Relaxed structures: Au2Pb with Fe on 8 of 16 Au sites and Zn on 1 of 8 Pb sites

The cell and atoms relaxed within their starting symmetry. The learned potential PET-MAD chose the sites of any additives.

The crystal (Au8Fe8Pb7Zn), relaxed in r2SCAN:
{"group": "Pm", "cell": {"a": 5.472, "b": 11.016, "c": 7.58, "beta": 90.01}, "sites": [["Au", "1a", 0.2462, 0, 0.2517], ["Au", "1a", 0.7479, 0, 0.2491], ["Au", "1b", 0.2557, 0.5, 0.2449], ["Au", "1b", 0.7579, 0.5, 0.2545], ["Au", "2c", 0.4993, 0.361, 0.5231], ["Au", "2c", 0.9989, 0.3587, 0.9772], ["Fe", "2c", 0.243, 0.2181, 0.7451], ["Fe", "2c", 0.4989, 0.1156, 0.5116], ["Fe", "2c", 0.7555, 0.218, 0.7451], ["Fe", "2c", 0.9991, 0.1144, 0.9792], ["Pb", "1a", 0.4987, 0, 0.8555], ["Pb", "1b", 0.006, 0.5, 0.6176], ["Pb", "1b", 0.5063, 0.5, 0.8754], ["Pb", "2c", 0.4984, 0.245, 0.1162], ["Pb", "2c", 0.9982, 0.2266, 0.4], ["Zn", "1a", 0.9987, 0, 0.6563]]}
